Relaxed structures from a DFT study of CH2CHCCH2 adsorbed on Rh(211)

They can include metastable forms and reference structures, such as a clean host or a free molecule. Learned potentials proposed many of the starting structures, and made any amorphous part.

A slab (C4H5Rh72), relaxed in rev-vdW-DF2 with the first 36 atoms held:
81
Lattice="10.4379 0 0 -2.0876 10.227 0 0 0 25" pbc="T T F"
Rh 9.394 0.852 6
Rh 7.307 2.557 6
Rh 5.219 4.261 6
Rh 3.131 5.966 6
Rh 1.044 7.67 6
Rh -1.044 9.375 6
Rh 3.479 0 6.778
Rh 1.392 1.704 6.778
Rh -0.696 3.409 6.778
Rh 7.654 5.114 6.778
Rh 5.567 6.818 6.778
Rh 3.479 8.523 6.778
Rh 5.915 0.852 7.556
Rh 3.827 2.557 7.556
Rh 1.74 4.261 7.556
Rh -0.348 5.966 7.556
Rh 8.002 7.67 7.556
Rh 5.915 9.375 7.556
Rh 0 0 8.334
Rh 8.35 1.704 8.334
Rh 6.263 3.409 8.334
Rh 4.175 5.114 8.334
Rh 2.088 6.818 8.334
Rh 0 8.523 8.334
Rh 2.436 0.852 9.112
Rh 0.348 2.557 9.112
Rh 8.698 4.261 9.112
Rh 6.611 5.966 9.112
Rh 4.523 7.67 9.112
Rh 2.436 9.375 9.112
Rh 6.959 0 9.89
Rh 4.871 1.704 9.89
Rh 2.783 3.409 9.89
Rh 0.696 5.114 9.89
Rh -1.392 6.818 9.89
Rh 6.959 8.523 9.89
Rh 9.389 0.838 10.644
Rh 7.295 2.549 10.648
Rh 5.205 4.253 10.649
Rh -1.043 9.368 10.646
Rh 3.117 5.955 10.654
Rh 1.037 7.665 10.652
Rh 1.375 1.68 11.405
Rh 9.714 3.39 11.413
Rh 7.64 5.09 11.412
Rh 5.546 6.788 11.403
Rh 3.465 8.496 11.404
Rh 1.375 10.207 11.401
Rh 5.912 0.853 12.17
Rh 3.837 2.556 12.19
Rh 1.732 4.258 12.176
Rh -0.367 5.949 12.179
Rh 8.004 7.658 12.17
Rh 5.923 9.367 12.171
Rh 8.373 1.664 12.971
Rh 4.151 5.116 13.013
Rh 2.073 6.812 13.045
Rh -0.004 8.517 13.043
Rh -2.08 10.211 13.03
Rh 6.25 3.422 13.055
Rh 2.437 0.844 13.708
Rh 0.339 2.542 13.703
Rh 4.515 7.66 13.703
Rh 2.417 9.366 13.707
Rh 6.593 5.99 13.753
Rh 8.638 4.175 13.861
Rh 2.739 3.37 14.415
Rh 0.64 5.052 14.416
Rh 9.036 6.79 14.418
Rh 6.945 8.497 14.415
Rh 4.841 10.186 14.415
Rh 4.91 1.686 14.461
C 6.951 3.637 15.024
C 6.442 4.928 15.531
H 8.532 1.476 15.809
C 6.572 2.42 15.756
C 7.459 1.276 15.948
H 5.388 4.906 15.866
H 7.087 5.408 16.285
H 5.867 2.61 16.588
H 7.244 0.681 16.849

A slab (C4H5Rh72), relaxed in rev-vdW-DF2 with the first 36 atoms held:
81
Lattice="10.4379 0 0 -2.0876 10.227 0 0 0 25" pbc="T T F"
Rh 9.394 0.852 6
Rh 7.307 2.557 6
Rh 5.219 4.261 6
Rh 3.131 5.966 6
Rh 1.044 7.67 6
Rh -1.044 9.375 6
Rh 3.479 0 6.778
Rh 1.392 1.704 6.778
Rh -0.696 3.409 6.778
Rh 7.654 5.114 6.778
Rh 5.567 6.818 6.778
Rh 3.479 8.523 6.778
Rh 5.915 0.852 7.556
Rh 3.827 2.557 7.556
Rh 1.74 4.261 7.556
Rh -0.348 5.966 7.556
Rh 8.002 7.67 7.556
Rh 5.915 9.375 7.556
Rh 0 0 8.334
Rh 8.35 1.704 8.334
Rh 6.263 3.409 8.334
Rh 4.175 5.114 8.334
Rh 2.088 6.818 8.334
Rh 0 8.523 8.334
Rh 2.436 0.852 9.112
Rh 0.348 2.557 9.112
Rh 8.698 4.261 9.112
Rh 6.611 5.966 9.112
Rh 4.523 7.67 9.112
Rh 2.436 9.375 9.112
Rh 6.959 0 9.89
Rh 4.871 1.704 9.89
Rh 2.783 3.409 9.89
Rh 0.696 5.114 9.89
Rh -1.392 6.818 9.89
Rh 6.959 8.523 9.89
Rh 9.386 0.84 10.655
Rh 7.301 2.551 10.653
Rh 5.206 4.248 10.655
Rh 3.119 5.953 10.656
Rh 1.034 7.66 10.656
Rh -1.05 9.36 10.658
Rh 1.382 1.676 11.396
Rh 9.725 3.385 11.399
Rh 7.635 5.095 11.395
Rh 5.541 6.803 11.4
Rh 3.449 8.509 11.421
Rh 1.39 10.193 11.435
Rh 5.917 0.844 12.186
Rh 3.836 2.544 12.194
Rh 1.744 4.253 12.181
Rh -0.354 5.965 12.177
Rh 7.993 7.675 12.18
Rh 5.906 9.375 12.168
Rh 10.426 0.003 13.036
Rh 8.346 1.702 13.032
Rh 6.268 3.413 13.03
Rh 4.18 5.111 13.037
Rh 2.082 6.798 13.011
Rh -0.016 8.52 13.04
Rh 2.402 0.856 13.69
Rh 0.339 2.551 13.696
Rh 8.687 4.257 13.698
Rh 6.608 5.963 13.697
Rh 4.537 7.652 13.686
Rh 2.379 9.307 13.866
Rh 2.736 3.382 14.419
Rh 0.651 5.069 14.414
Rh 9.008 6.777 14.417
Rh 6.925 8.499 14.418
Rh 4.856 1.777 14.468
Rh 4.87 10.211 14.492
C 2.483 8.346 15.823
C 5.614 0.435 15.938
H 3.451 7.844 15.94
H 1.608 7.723 16.023
C 2.391 9.742 16.032
H 1.446 10.147 16.42
C 5.597 1.725 16.521
H 6.505 2.33 16.556
H 4.832 1.974 17.269

A slab (C4H5Rh72), relaxed in rev-vdW-DF2 with the first 36 atoms held:
81
Lattice="10.4379 0 0 -2.0876 10.227 0 0 0 25" pbc="T T F"
Rh 9.394 0.852 6
Rh 7.307 2.557 6
Rh 5.219 4.261 6
Rh 3.131 5.966 6
Rh 1.044 7.67 6
Rh -1.044 9.375 6
Rh 3.479 0 6.778
Rh 1.392 1.704 6.778
Rh -0.696 3.409 6.778
Rh 7.654 5.114 6.778
Rh 5.567 6.818 6.778
Rh 3.479 8.523 6.778
Rh 5.915 0.852 7.556
Rh 3.827 2.557 7.556
Rh 1.74 4.261 7.556
Rh -0.348 5.966 7.556
Rh 8.002 7.67 7.556
Rh 5.915 9.375 7.556
Rh 0 0 8.334
Rh 8.35 1.704 8.334
Rh 6.263 3.409 8.334
Rh 4.175 5.114 8.334
Rh 2.088 6.818 8.334
Rh 0 8.523 8.334
Rh 2.436 0.852 9.112
Rh 0.348 2.557 9.112
Rh 8.698 4.261 9.112
Rh 6.611 5.966 9.112
Rh 4.523 7.67 9.112
Rh 2.436 9.375 9.112
Rh 6.959 0 9.89
Rh 4.871 1.704 9.89
Rh 2.783 3.409 9.89
Rh 0.696 5.114 9.89
Rh -1.392 6.818 9.89
Rh 6.959 8.523 9.89
Rh 9.387 0.841 10.66
Rh 7.299 2.542 10.666
Rh 5.207 4.25 10.66
Rh 3.124 5.958 10.658
Rh 1.042 7.663 10.66
Rh -1.05 9.361 10.659
Rh 1.379 1.678 11.396
Rh 9.729 3.39 11.393
Rh 7.638 5.095 11.394
Rh 5.543 6.799 11.406
Rh 3.462 8.503 11.432
Rh 1.381 10.206 11.412
Rh 5.916 0.846 12.185
Rh 3.831 2.548 12.174
Rh 1.742 4.256 12.177
Rh -0.344 5.965 12.177
Rh 8 7.673 12.174
Rh 5.902 9.374 12.188
Rh 10.432 -0.001 13.038
Rh 8.342 1.691 13.046
Rh 6.269 3.405 13.03
Rh 4.176 5.101 13.028
Rh 2.082 6.81 13.033
Rh 0.006 8.525 13.046
Rh 2.413 0.859 13.685
Rh 0.334 2.545 13.695
Rh 8.698 4.246 13.696
Rh 6.621 5.943 13.69
Rh 4.55 7.622 13.766
Rh 2.395 9.348 13.814
Rh 2.738 3.388 14.411
Rh 0.659 5.064 14.417
Rh 9.025 6.766 14.412
Rh 6.986 8.472 14.413
Rh 4.822 1.723 14.458
Rh 4.852 10.15 14.493
C 3.048 9.728 15.698
H 3.282 6.95 15.859
C 4.23 7.509 15.851
C 4.116 8.926 16.199
C 4.607 0.718 16.279
H 5.035 6.971 16.366
H 3.534 0.71 16.519
H 5.217 1.191 17.068
H 4.669 9.293 17.08

A slab (C4H5Rh72), relaxed in rev-vdW-DF2 with the first 36 atoms held:
81
Lattice="10.4379 0 0 -2.0876 10.227 0 0 0 25" pbc="T T F"
Rh 9.394 0.852 6
Rh 7.307 2.557 6
Rh 5.219 4.261 6
Rh 3.131 5.966 6
Rh 1.044 7.67 6
Rh -1.044 9.375 6
Rh 3.479 0 6.778
Rh 1.392 1.704 6.778
Rh -0.696 3.409 6.778
Rh 7.654 5.114 6.778
Rh 5.567 6.818 6.778
Rh 3.479 8.523 6.778
Rh 5.915 0.852 7.556
Rh 3.827 2.557 7.556
Rh 1.74 4.261 7.556
Rh -0.348 5.966 7.556
Rh 8.002 7.67 7.556
Rh 5.915 9.375 7.556
Rh 0 0 8.334
Rh 8.35 1.704 8.334
Rh 6.263 3.409 8.334
Rh 4.175 5.114 8.334
Rh 2.088 6.818 8.334
Rh 0 8.523 8.334
Rh 2.436 0.852 9.112
Rh 0.348 2.557 9.112
Rh 8.698 4.261 9.112
Rh 6.611 5.966 9.112
Rh 4.523 7.67 9.112
Rh 2.436 9.375 9.112
Rh 6.959 0 9.89
Rh 4.871 1.704 9.89
Rh 2.783 3.409 9.89
Rh 0.696 5.114 9.89
Rh -1.392 6.818 9.89
Rh 6.959 8.523 9.89
Rh 9.395 0.845 10.656
Rh 7.301 2.545 10.656
Rh 5.207 4.251 10.657
Rh 3.124 5.953 10.652
Rh 1.036 7.658 10.654
Rh -1.05 9.359 10.658
Rh 1.386 1.672 11.4
Rh 9.733 3.391 11.388
Rh 7.633 5.095 11.396
Rh 5.535 6.807 11.427
Rh 3.457 8.503 11.425
Rh 1.379 10.195 11.415
Rh 5.905 0.844 12.173
Rh 3.845 2.539 12.194
Rh 1.746 4.248 12.178
Rh -0.347 5.962 12.174
Rh 7.997 7.674 12.178
Rh 5.894 9.376 12.2
Rh 8.36 1.708 13.026
Rh 6.28 3.413 13.029
Rh 4.181 5.091 13.026
Rh 2.069 6.793 12.994
Rh 0.007 8.518 13.046
Rh 8.347 10.223 13.04
Rh 2.433 0.83 13.698
Rh 0.34 2.54 13.692
Rh 8.697 4.247 13.69
Rh 6.613 5.957 13.701
Rh 4.516 7.608 13.804
Rh 2.408 9.334 13.816
Rh 2.737 3.367 14.41
Rh 0.656 5.055 14.414
Rh 9.027 6.769 14.415
Rh 6.977 8.471 14.418
Rh 7.004 0.03 14.454
Rh 4.823 1.735 14.457
C 3.331 8.722 15.526
H 2.75 6.616 15.574
C 3.576 7.325 15.716
C 5.903 0.882 16.206
H 4.787 1.169 16.265
C 4.062 9.694 16.309
H 4.292 7.024 16.497
H 6.507 1.543 16.833
H 4.763 9.323 17.07

A slab (C4H5Rh72), relaxed in rev-vdW-DF2 with the first 36 atoms held:
81
Lattice="10.4379 0 0 -2.0876 10.227 0 0 0 25" pbc="T T F"
Rh 9.394 0.852 6
Rh 7.307 2.557 6
Rh 5.219 4.261 6
Rh 3.131 5.966 6
Rh 1.044 7.67 6
Rh -1.044 9.375 6
Rh 3.479 0 6.778
Rh 1.392 1.704 6.778
Rh -0.696 3.409 6.778
Rh 7.654 5.114 6.778
Rh 5.567 6.818 6.778
Rh 3.479 8.523 6.778
Rh 5.915 0.852 7.556
Rh 3.827 2.557 7.556
Rh 1.74 4.261 7.556
Rh -0.348 5.966 7.556
Rh 8.002 7.67 7.556
Rh 5.915 9.375 7.556
Rh 0 0 8.334
Rh 8.35 1.704 8.334
Rh 6.263 3.409 8.334
Rh 4.175 5.114 8.334
Rh 2.088 6.818 8.334
Rh 0 8.523 8.334
Rh 2.436 0.852 9.112
Rh 0.348 2.557 9.112
Rh 8.698 4.261 9.112
Rh 6.611 5.966 9.112
Rh 4.523 7.67 9.112
Rh 2.436 9.375 9.112
Rh 6.959 0 9.89
Rh 4.871 1.704 9.89
Rh 2.783 3.409 9.89
Rh 0.696 5.114 9.89
Rh -1.392 6.818 9.89
Rh 6.959 8.523 9.89
Rh 3.124 5.95 10.648
Rh 9.38 0.839 10.652
Rh 7.289 2.547 10.662
Rh 5.201 4.243 10.659
Rh 1.032 7.655 10.651
Rh -1.061 9.357 10.653
Rh 1.372 1.681 11.4
Rh 9.72 3.39 11.397
Rh 7.625 5.076 11.412
Rh 5.543 6.781 11.403
Rh 3.462 8.503 11.394
Rh 1.369 10.204 11.396
Rh 5.916 0.858 12.18
Rh 3.83 2.542 12.171
Rh 1.74 4.261 12.171
Rh -0.336 5.96 12.193
Rh 8.005 7.665 12.177
Rh 5.913 9.374 12.173
Rh 10.431 0.005 13.024
Rh 8.328 1.716 13.028
Rh 2.092 6.819 12.991
Rh 0.003 8.517 13.03
Rh 4.19 5.147 13.142
Rh 6.257 3.43 13.169
Rh 2.409 0.812 13.693
Rh 0.298 2.532 13.689
Rh 8.731 4.264 13.715
Rh 6.657 6.018 13.711
Rh 4.522 7.702 13.7
Rh 2.425 9.373 13.688
Rh 9.043 6.804 14.423
Rh 6.942 8.516 14.418
Rh 4.846 10.178 14.417
Rh 4.825 1.587 14.464
Rh 2.682 3.276 14.451
Rh 0.741 5.078 14.467
C 4.304 4.499 15.038
C 5.559 3.736 15.167
H 2.448 6.612 15.627
H 6.387 4.26 15.688
H 5.462 2.777 15.823
C 3.272 4.645 16.02
C 2.171 5.602 15.977
H 3.394 4.066 16.948
H 1.558 5.621 16.889
